Relaxed surfaces of SiAl26Pt9Li12 (P-3m1)

Miller indices refer to the conventional cell with roughly a = 8.8 Å, c = 10.7 Å. A slab's termination, or an adsorbate's site, needn't be the most stable one. Unless it was free, the lattice is the bulk crystal's, which may come from another functional.

A (11-20) slab (78 Al, 36 Li, 27 Pt and 3 Si atoms), relaxed in r2SCAN+rVV10 with the first 48 atoms held:
144
Lattice="10.5401 0 0 0 14.9078 0 0 0 25.0485" pbc="T T F"
Al 0.897 1.276 11.424
Al 2.609 3.687 11.414
Al 4.428 6.25 11.416
Al 6.112 8.658 11.416
Al 7.931 11.221 11.414
Al 9.644 13.631 11.424
Pt 3.493 1.236 11.495
Li 8.757 1.255 11.462
Pt 0 3.727 11.483
Li 5.27 3.727 11.483
Li 1.783 6.199 11.504
Pt 7.047 6.218 11.472
Al 9.644 6.177 11.542
Al 0.897 8.73 11.542
Pt 3.493 8.69 11.472
Li 8.757 8.708 11.504
Pt 0 11.181 11.483
Li 5.27 11.181 11.483
Li 1.783 13.653 11.462
Pt 7.047 13.672 11.495
Al 6.112 1.204 11.55
Al 7.931 3.767 11.553
Al 2.609 11.141 11.553
Al 4.428 13.704 11.55
Si 0 0 13.635
Al 2.703 0 13.635
Li 5.27 0 13.635
Al 7.837 0 13.635
Al 4.428 2.407 13.635
Li 1.783 2.509 13.635
Pt 7.047 2.471 13.635
Al 9.644 2.553 13.635
Al 0.802 4.969 13.635
Al 3.523 4.969 13.635
Al 6.241 4.969 13.635
Li 8.793 4.969 13.635
Al 7.931 7.373 13.635
Pt 0 7.454 13.635
Al 2.609 7.534 13.635
Li 5.27 7.454 13.635
Li 1.747 9.939 13.635
Al 4.299 9.939 13.635
Al 7.017 9.939 13.635
Al 9.738 9.939 13.635
Al 0.897 12.355 13.635
Pt 3.493 12.436 13.635
Li 8.757 12.399 13.635
Al 6.112 12.501 13.635
Li 1.793 6.201 6.103
Li 8.747 8.707 6.103
Li 8.778 1.228 6.16
Li 5.269 3.726 6.151
Li 5.271 11.182 6.151
Li 1.762 13.68 6.16
Al 6.088 1.159 7.076
Al 7.97 3.819 7.076
Al 9.651 6.197 7.127
Al 0.889 8.711 7.127
Al 2.571 11.089 7.076
Al 4.452 13.748 7.076
Al 0.889 1.276 7.186
Al 2.62 3.714 7.188
Al 4.416 6.237 7.183
Al 6.124 8.671 7.183
Al 7.92 11.194 7.188
Al 9.651 13.632 7.186
Pt 3.506 1.253 7.336
Pt 7.049 6.231 7.349
Pt 3.491 8.677 7.349
Pt 7.034 13.655 7.336
Pt 0.009 3.762 7.355
Pt 10.531 11.146 7.355
Al 2.558 0.021 9.249
Al 9.698 2.416 9.246
Al 6.063 4.984 9.245
Al 4.477 9.924 9.245
Al 0.843 12.491 9.246
Al 7.982 14.887 9.249
Li 1.75 2.492 9.318
Al 7.024 2.488 9.332
Al 4.344 2.555 9.257
Al 0.94 4.97 9.276
Al 2.657 7.392 9.265
Li 5.27 7.454 9.316
Al 7.883 7.516 9.265
Al 9.6 9.938 9.276
Al 3.516 12.42 9.332
Al 6.196 12.353 9.257
Li 8.79 12.416 9.318
Li 5.27 0 9.364
Li 8.763 4.947 9.364
Pt 3.494 4.984 9.436
Si 0 7.454 9.395
Pt 7.046 9.924 9.436
Li 1.777 9.961 9.364
Pt 0 0 9.45
Pt 3.509 1.233 15.685
Pt 10.539 3.728 15.694
Pt 7.051 6.208 15.704
Pt 3.489 8.7 15.704
Pt 0.001 11.18 15.694
Pt 7.032 13.675 15.685
Al 6.108 1.195 15.849
Li 8.784 1.237 15.81
Li 5.263 3.74 15.791
Li 1.787 6.202 15.768
Al 9.642 6.172 15.812
Al 0.898 8.735 15.812
Li 8.753 8.706 15.768
Li 5.277 11.168 15.791
Li 1.756 13.671 15.81
Al 4.432 13.713 15.849
Al 7.945 3.777 15.859
Al 2.595 11.131 15.859
Al 0.959 1.356 15.961
Al 2.567 3.623 15.961
Al 4.478 6.322 15.962
Al 6.062 8.586 15.962
Al 7.973 11.285 15.961
Al 9.582 13.552 15.961
Pt 0 0 17.766
Pt 3.503 4.986 17.791
Pt 7.037 9.922 17.791
Al 4.251 2.498 17.948
Al 0.94 4.871 17.938
Al 2.759 7.436 17.946
Si 0 7.454 17.942
Al 7.781 7.472 17.946
Al 9.6 10.037 17.938
Al 6.289 12.41 17.948
Al 2.577 0.149 17.959
Al 9.806 2.484 17.957
Al 6.096 5.098 17.959
Al 4.444 9.809 17.959
Al 0.734 12.424 17.957
Al 7.963 14.759 17.959
Al 7.026 2.475 18.12
Al 3.514 12.432 18.12
Li 5.27 0 19.004
Li 8.775 4.966 19.011
Li 1.766 9.942 19.011
Li 1.777 2.543 19.379
Li 5.27 7.454 19.378
Li 8.763 12.365 19.379

A (01-12) slab (78 Al, 36 Li, 27 Pt and 3 Si atoms), relaxed in r2SCAN+rVV10 with the first 48 atoms held:
144
Lattice="8.607 0 0 0 18.2575 0 0 0 25.0775" pbc="T T F"
Si 0 0 11.437
Pt 4.304 0 11.437
Al 2.211 1.56 11.442
Al 6.396 1.56 11.442
Li 4.304 3.037 11.446
Li 0 3.078 11.43
Al 2.221 4.517 11.435
Al 6.386 4.517 11.435
Al 0 6.091 11.43
Al 2.219 7.66 11.43
Al 6.388 7.66 11.43
Li 0 9.129 11.437
Li 4.304 9.129 11.437
Al 2.219 10.598 11.444
Al 6.388 10.598 11.444
Al 0 12.166 11.445
Pt 4.304 12.173 11.413
Al 2.221 13.741 11.44
Al 6.386 13.741 11.44
Li 0 15.18 11.445
Li 4.304 15.22 11.429
Al 2.211 16.698 11.433
Al 6.396 16.698 11.433
Pt 4.304 6.085 11.462
Al 4.304 1.566 13.527
Al 4.304 4.519 13.535
Al 4.304 7.647 13.533
Al 4.304 10.608 13.515
Al 4.304 13.747 13.514
Al 4.304 16.685 13.522
Al 0 1.567 13.643
Pt 2.152 3.043 13.589
Pt 6.455 3.043 13.589
Li 2.131 6.091 13.561
Li 6.477 6.091 13.561
Pt 2.163 9.112 13.602
Pt 6.444 9.112 13.602
Li 2.152 12.172 13.589
Li 6.455 12.172 13.589
Pt 2.14 15.232 13.576
Pt 6.467 15.232 13.576
Al 0 16.697 13.645
Li 2.173 18.253 13.617
Li 6.434 18.253 13.617
Al 0 4.521 13.651
Al 0 7.658 13.656
Al 0 10.597 13.664
Al 0 13.736 13.663
Li 0 3.066 5.689
Li 0 9.213 5.713
Li 0 15.132 5.704
Li 4.304 15.202 6.039
Li 4.304 3.041 6.067
Li 4.304 9.12 6.054
Al 4.304 0 6.949
Al 4.304 6.076 6.955
Al 2.021 1.592 7.114
Al 6.586 1.592 7.114
Al 2.035 4.49 7.129
Al 6.572 4.49 7.129
Al 2.042 7.692 7.119
Al 6.565 7.692 7.119
Al 2.046 10.617 7.132
Al 6.561 10.617 7.132
Si 4.304 12.195 7.128
Al 2.044 13.735 7.135
Al 6.563 13.735 7.135
Al 2.036 16.647 7.11
Al 6.571 16.647 7.11
Pt 0 6.098 7.293
Pt 0 12.173 7.279
Pt 0 18.242 7.301
Al 0 1.642 9.119
Al 0 4.427 9.107
Al 0 7.761 9.107
Al 0 10.526 9.124
Al 0 13.816 9.126
Al 0 16.59 9.111
Al 4.304 1.58 9.222
Al 4.304 4.502 9.24
Al 4.304 7.664 9.227
Al 4.304 16.675 9.21
Li 2.132 6.09 9.286
Li 6.475 6.09 9.286
Al 4.304 10.603 9.254
Li 2.128 12.171 9.317
Li 6.479 12.171 9.317
Al 4.304 13.752 9.261
Li 2.149 18.252 9.263
Li 6.458 18.252 9.263
Pt 2.15 3.023 9.386
Pt 6.457 3.023 9.386
Pt 2.171 9.145 9.367
Pt 6.436 9.145 9.367
Pt 2.157 15.218 9.378
Pt 6.45 15.218 9.378
Pt 0 0.006 15.621
Pt 0 6.083 15.632
Al 4.304 0.004 15.742
Li 4.304 3.016 15.705
Li 0 3.051 15.745
Si 4.304 6.078 15.668
Li 0 9.114 15.749
Li 4.304 9.158 15.699
Pt 0 12.167 15.652
Al 4.304 12.171 15.736
Li 0 15.22 15.747
Li 4.304 15.214 15.704
Al 2.079 1.493 15.826
Al 6.528 1.493 15.826
Al 2.092 4.601 15.793
Al 6.515 4.601 15.793
Al 2.095 7.563 15.797
Al 6.512 7.563 15.797
Al 2.081 10.677 15.821
Al 6.526 10.677 15.821
Al 2.08 13.666 15.813
Al 6.527 13.666 15.813
Al 2.08 16.769 15.823
Al 6.527 16.769 15.823
Pt 2.158 3.082 17.719
Pt 6.449 3.082 17.719
Pt 2.159 9.088 17.717
Pt 6.448 9.088 17.717
Pt 2.144 15.215 17.736
Pt 6.463 15.215 17.736
Al 0 1.581 17.885
Al 0 4.545 17.88
Al 4.304 4.535 17.94
Al 0 7.621 17.878
Al 4.304 7.631 17.937
Al 0 10.575 17.886
Al 0 13.733 17.883
Al 0 16.713 17.879
Al 4.304 1.65 17.992
Al 4.304 10.528 17.992
Al 4.304 13.79 17.995
Al 4.304 16.634 17.991
Li 2.152 0.018 18.898
Li 6.455 0.018 18.898
Li 2.149 12.155 18.892
Li 6.458 12.155 18.892
Li 2.123 6.081 18.965
Li 6.484 6.081 18.965

A (0001) slab (26 Al, 12 Li, 9 Pt and 1 Si atoms), relaxed in r2SCAN+rVV10 with the first 20 atoms held:
48
Lattice="8.607 0 0 -4.3035 7.4539 0 0 0 24.7601" pbc="T T F"
Li 0 0 10.597
Li 4.304 0 10.597
Li -2.152 3.727 10.597
Li 2.152 3.727 10.597
Al 0 2.407 11.44
Al -2.219 6.25 11.44
Al 2.219 6.25 11.44
Al 4.304 2.485 11.568
Al 0 4.969 12.344
Pt 2.14 1.236 12.374
Pt 6.467 1.236 12.374
Pt 4.304 4.982 12.374
Al 0 0 13.164
Al 4.304 0.08 13.258
Al 2.221 3.687 13.258
Al 6.386 3.687 13.258
Li 0 2.509 14.084
Li 4.304 2.485 14.121
Li -2.131 6.199 14.084
Li 2.131 6.199 14.084
Li 2.135 1.215 7.017
Li 4.319 4.997 7.017
Al -1.955 3.776 8.01
Al 1.955 3.84 8.008
Al 0.056 7.258 8.01
Al 8.534 0.042 8.143
Al 4.288 2.493 8.579
Pt -2.181 6.229 8.848
Pt 0.024 2.477 8.918
Pt 2.17 6.195 8.918
Al -0.019 4.98 9.515
Al 6.479 1.229 9.59
Al 2.113 1.213 9.723
Al 4.309 5.018 9.723
Al 6.403 1.272 14.985
Al 2.2 1.258 15.098
Al 4.314 4.919 15.098
Al -0.018 4.98 15.105
Pt 2.134 3.737 15.776
Pt 4.326 0.007 15.854
Pt 6.461 3.704 15.854
Si 8.591 0.009 15.999
Al 4.233 2.525 16.59
Al 0.06 2.559 16.641
Al 2.117 6.122 16.641
Al -2.108 6.186 16.64
Li 6.436 1.254 17.693
Li -0.01 4.975 17.882

A (01-11) slab (52 Al, 24 Li, 18 Pt and 2 Si atoms), relaxed in r2SCAN+rVV10 with the first 36 atoms held:
96
Lattice="8.607 0 0 -4.3035 12.9095 0 0 0 26.4491" pbc="T T F"
Al 4.304 0.78 11.163
Al -2.219 7.224 11.217
Al 2.219 7.224 11.217
Al 0 0.742 11.273
Pt 2.152 2.152 11.714
Pt 6.455 2.152 11.714
Li 0 8.607 11.714
Li 4.304 8.607 11.714
Al 4.304 3.562 12.155
Al -2.219 9.989 12.21
Al 2.219 9.989 12.21
Al 0 3.524 12.265
Li 2.131 5.035 12.703
Li 6.477 5.035 12.703
Al 0 11.468 12.734
Pt 4.304 11.485 12.706
Al 4.304 6.511 13.196
Al 2.082 0.045 13.253
Al 6.525 0.045 13.253
Al 0 6.481 13.316
Li 0 1.443 13.737
Li 4.304 1.399 13.738
Pt -2.163 7.869 13.749
Pt 2.163 7.869 13.749
Al 2.093 2.835 14.232
Al 6.514 2.835 14.232
Al 4.304 9.309 14.166
Al 0 9.249 14.303
Pt 0 4.304 14.757
Si 4.304 4.304 14.757
Li -2.152 10.759 14.757
Li 2.152 10.759 14.757
Al 4.304 12.268 15.211
Al 2.093 5.773 15.281
Al 6.514 5.773 15.281
Al 0 12.208 15.348
Al 0.001 2.426 7.239
Al 4.304 2.276 7.37
Li 0 9.967 7.396
Li 4.303 9.91 7.576
Li -2.176 6.845 7.733
Li 2.175 6.844 7.735
Pt 2.152 3.606 7.882
Pt 6.457 3.606 7.881
Al 0 5.073 8.142
Al 4.304 5.028 8.201
Al -2.071 11.514 8.272
Al 2.071 11.514 8.271
Si 4.305 12.869 8.626
Pt 4.304 0.017 8.775
Al 2.182 1.426 9.067
Al 6.426 1.427 9.067
Al 0 7.879 9.182
Al 4.304 7.771 9.272
Pt -2.169 9.308 9.672
Pt 2.168 9.308 9.673
Li 0.001 2.94 9.8
Li 4.304 2.899 9.769
Al 0 10.682 10.059
Al 2.231 4.38 10.183
Al 6.377 4.38 10.183
Al 4.303 10.686 10.185
Al 0 5.749 10.766
Pt 4.304 5.718 10.849
Li -2.135 12.207 10.78
Li 2.134 12.208 10.779
Pt 2.155 0.746 15.649
Pt 6.452 0.745 15.649
Li 4.303 7.176 15.749
Li -0.001 7.107 15.756
Al -0.001 2.062 16.296
Al -2.088 8.584 16.31
Al 2.086 8.584 16.311
Al 4.303 1.919 16.358
Li 2.175 3.555 16.693
Li 6.431 3.556 16.693
Pt -0.001 10.057 16.814
Al 4.303 10.115 17.025
Al -2.011 11.649 17.287
Al 2.008 11.649 17.287
Al -0.001 5.013 17.394
Al 4.302 5.068 17.551
Pt 2.153 6.419 17.693
Pt 6.451 6.419 17.693
Al -0.001 7.747 18.158
Al 2.24 1.377 18.258
Al 6.368 1.378 18.257
Al 4.302 7.676 18.338
Pt 4.303 2.839 18.6
Li 4.303 12.559 18.808
Li -2.12 9.364 18.91
Li 2.118 9.365 18.911
Al -0.002 2.759 18.968
Li 0 12.529 19.124
Al 2.25 4.279 19.196
Al 6.355 4.282 19.195

A (10-10) slab (104 Al, 48 Li, 36 Pt and 4 Si atoms), relaxed in r2SCAN+rVV10:
192
Lattice="10.5401 0 0 0 17.2141 0 0 0 29.2887" pbc="T T F"
Li 9.315 2.112 6.293
Li 5.12 4.272 6.665
Li 5.099 0.005 6.992
Li 2.687 12.959 7.178
Si 10.409 4.397 7.333
Li 2.515 8.658 7.301
Al 7.947 17.08 7.312
Al 2.468 4.263 7.372
Li 8.809 7.132 7.397
Al 2.385 17.204 7.366
Al 7.851 4.388 7.476
Li 8.821 14.416 7.51
Pt 10.436 17.131 7.503
Al 6.229 2.204 8.305
Al 6.072 6.36 8.345
Li 8.772 10.819 8.26
Al 6.133 14.988 8.311
Al 0.781 2.102 8.406
Al 5.994 10.951 8.37
Pt 3.491 2.145 8.453
Pt 3.484 6.28 8.532
Al 0.908 6.477 8.519
Al 0.917 15.041 8.519
Pt 3.537 15.224 8.536
Pt 3.533 10.79 8.649
Al 1.076 10.965 8.623
Al 4.434 12.998 9.342
Al 7.13 8.623 9.415
Al 4.495 4.229 9.48
Al 4.283 8.558 9.456
Al 9.933 8.551 9.584
Al 6.942 0.005 9.732
Al 4.262 0.05 9.69
Al 9.625 4.263 9.736
Pt 7.107 12.94 9.651
Al 9.778 12.969 9.664
Al 9.604 17.198 9.743
Li 1.763 4.302 9.847
Li 1.632 17.197 9.772
Pt 7.011 4.241 9.866
Al 7.971 6.417 10.814
Al 2.569 6.679 10.792
Al 2.579 15.028 10.823
Al 7.989 14.998 10.826
Al 2.626 2.063 10.856
Li 5.342 2.161 10.893
Al 8 2.161 10.91
Li 5.245 6.413 10.887
Al 2.543 10.576 10.86
Li 5.178 10.766 10.889
Al 7.908 10.827 10.869
Li 5.278 15.069 10.878
Pt 0.045 2.127 10.995
Pt 0.021 6.417 11.039
Pt 10.499 10.72 10.961
Pt 0.013 15.094 11.056
Al 0.932 8.602 12.002
Li 8.804 8.602 12.047
Al 0.857 12.875 12.042
Al 3.514 4.321 12.141
Li 8.758 4.324 12.141
Al 6.141 8.597 12.141
Al 3.55 12.875 12.135
Al 6.28 12.909 12.093
Li 8.84 12.911 12.088
Al 6.103 0.004 12.25
Al 0.788 4.278 12.198
Al 6.213 4.288 12.237
Pt 3.525 8.586 12.216
Al 0.898 17.205 12.157
Pt 3.484 17.191 12.198
Li 8.75 17.155 12.179
Li 1.796 6.456 13.34
Li 1.778 14.986 13.348
Al 4.436 2.084 13.414
Li 1.793 2.152 13.402
Al 9.632 2.194 13.375
Al 9.63 6.409 13.403
Al 4.445 6.508 13.438
Pt 7.054 6.465 13.406
Al 4.431 10.672 13.449
Pt 7.029 10.739 13.383
Li 1.76 10.767 13.389
Al 9.613 10.812 13.354
Al 9.628 14.965 13.408
Al 4.426 15.102 13.444
Pt 7.037 15.065 13.383
Pt 7.053 2.123 13.458
Al 7.919 12.895 14.543
Pt 0 4.286 14.644
Li 5.27 4.281 14.644
Al 7.931 4.307 14.59
Si 0 8.624 14.644
Li 5.27 8.593 14.644
Al 7.835 8.608 14.613
Pt 0 12.868 14.644
Li 5.27 12.893 14.644
Si 0 17.192 14.644
Al 2.695 17.175 14.636
Li 5.27 17.208 14.644
Al 2.609 4.307 14.698
Al 2.705 8.608 14.676
Al 2.622 12.895 14.745
Al 7.846 17.175 14.653
Pt 3.487 2.123 15.831
Al 6.109 10.672 15.839
Al 6.114 15.102 15.845
Al 6.104 2.084 15.874
Al 0.908 2.194 15.914
Li 8.747 2.152 15.887
Al 0.91 6.409 15.885
Pt 3.486 6.465 15.883
Al 6.095 6.508 15.851
Li 8.745 6.456 15.948
Pt 3.511 10.739 15.906
Al 0.927 10.812 15.935
Li 8.78 10.767 15.9
Al 0.912 14.965 15.88
Li 8.762 14.986 15.941
Pt 3.503 15.065 15.905
Al 4.437 0.004 17.039
Li 1.782 4.324 17.147
Al 4.327 4.288 17.052
Al 7.027 4.321 17.148
Al 9.753 4.278 17.091
Al 4.399 8.597 17.148
Pt 7.015 8.586 17.073
Li 1.79 17.155 17.109
Pt 7.056 17.191 17.09
Al 9.642 17.205 17.132
Li 1.736 8.602 17.242
Li 1.7 12.911 17.201
Al 4.261 12.909 17.196
Al 6.99 12.875 17.154
Al 9.683 12.875 17.247
Al 9.608 8.602 17.287
Pt 10.519 6.417 18.249
Pt 10.527 15.094 18.232
Pt 10.495 2.127 18.293
Pt 0.042 10.72 18.328
Al 7.914 2.063 18.433
Al 2.541 2.161 18.379
Li 5.198 2.161 18.396
Li 5.296 6.413 18.402
Al 7.998 10.576 18.429
Al 2.632 10.827 18.419
Li 5.362 10.766 18.4
Li 5.262 15.069 18.411
Al 2.569 6.417 18.474
Al 7.971 6.679 18.496
Al 2.552 14.998 18.462
Al 7.961 15.028 18.466
Pt 3.529 4.241 19.423
Li 8.777 4.302 19.441
Al 0.936 17.198 19.545
Li 8.908 17.197 19.517
Al 3.598 0.005 19.557
Al 6.278 0.05 19.599
Al 0.916 4.263 19.553
Pt 3.433 12.94 19.637
Al 0.762 12.969 19.625
Al 0.607 8.551 19.705
Al 6.045 4.229 19.808
Al 6.258 8.558 19.833
Al 3.41 8.623 19.874
Al 6.106 12.998 19.947
Pt 7.008 10.79 20.64
Al 9.464 10.965 20.665
Pt 7.049 2.145 20.835
Pt 7.056 6.28 20.757
Al 9.632 6.477 20.77
Al 9.623 15.041 20.77
Pt 7.003 15.224 20.753
Al 9.759 2.102 20.883
Al 4.468 6.36 20.944
Al 4.546 10.951 20.918
Al 4.311 2.204 20.984
Li 1.768 10.819 21.029
Al 4.407 14.988 20.978
Al 2.69 4.388 21.813
Li 1.719 14.416 21.779
Pt 0.104 17.131 21.785
Al 8.072 4.263 21.917
Li 1.732 7.132 21.892
Al 8.155 17.204 21.923
Si 0.131 4.397 21.956
Li 8.025 8.658 21.988
Al 2.593 17.08 21.977
Li 7.853 12.959 22.111
Li 5.441 0.005 22.297
Li 5.42 4.272 22.624
Li 1.225 2.112 22.996
